Relaxed crystal structures

CuAuZn2 (Fm-3m), relaxed in PBE:
{"group": "Fm-3m", "cell": {"a": 6.175}, "sites": [["Cu", "4a", 0, 0, 0], ["Au", "4b", 0.5, 0.5, 0.5], ["Zn", "8c", 0.25, 0.25, 0.25]]}

Cu2HfAl (Fm-3m), relaxed in PBE:
{"group": "Fm-3m", "cell": {"a": 6.217}, "sites": [["Hf", "4a", 0, 0, 0], ["Al", "4b", 0.5, 0.5, 0.5], ["Cu", "8c", 0.25, 0.25, 0.25]]}

HfCuSi (Pnma), relaxed in PBE:
{"group": "Pnma", "cell": {"a": 6.455, "b": 3.902, "c": 7.285}, "sites": [["Hf", "4c", 0.0109, 0.25, 0.6912], ["Cu", "4c", 0.1681, 0.25, 0.0761], ["Si", "4c", 0.7785, 0.25, 0.1031]]}

Mg2Cu3Si (P63/mmc), relaxed in PBE:
{"group": "P6_3/mmc", "cell": {"a": 5.023, "c": 7.911}, "sites": [["Mg", "4f", "1/3", "2/3", 0.0609], ["Si", "2a", 0, 0, 0], ["Cu", "6h", 0.8316, 0.6632, 0.25]]}

MgCu4Sn (F-43m), relaxed in PBE:
{"group": "F-43m", "cell": {"a": 7.083}, "sites": [["Mg", "4a", 0, 0, 0], ["Sn", "4c", 0.25, 0.25, 0.25], ["Cu", "16e", 0.6255, 0.6255, 0.6255]]}

Li2CuSn (F-43m), relaxed in PBE:
{"group": "F-43m", "cell": {"a": 6.308}, "sites": [["Sn", "4a", 0, 0, 0], ["Li", "4b", 0.5, 0.5, 0.5], ["Cu", "4c", 0.25, 0.25, 0.25], ["Li", "4d", 0.75, 0.75, 0.75]]}

LiMgCuSi (F-43m), relaxed in PBE:
{"group": "F-43m", "cell": {"a": 6.07}, "sites": [["Si", "4a", 0, 0, 0], ["Mg", "4b", 0.5, 0.5, 0.5], ["Cu", "4c", 0.25, 0.25, 0.25], ["Li", "4d", 0.75, 0.75, 0.75]]}

Zr3Cu4Si4 (Immm), relaxed in PBE:
{"group": "Immm", "cell": {"a": 13.126, "b": 6.421, "c": 3.943}, "sites": [["Zr", "2d", 0.5, 0, 0.5], ["Zr", "4e", 0.1244, 0, 0], ["Cu", "8n", 0.3305, 0.192, 0], ["Si", "4f", 0.2159, 0.5, 0], ["Si", "4h", 0, 0.1906, 0.5]]}

Mg2Cu3Si (R-3m), relaxed in PBE:
{"group": "R-3m", "cell": {"a": 5.036, "c": 11.811}, "sites": [["Si", "3a", 0, 0, 0], ["Cu", "9d", 0.5, 0, 0.5], ["Mg", "6c", 0, 0, 0.3743]]}
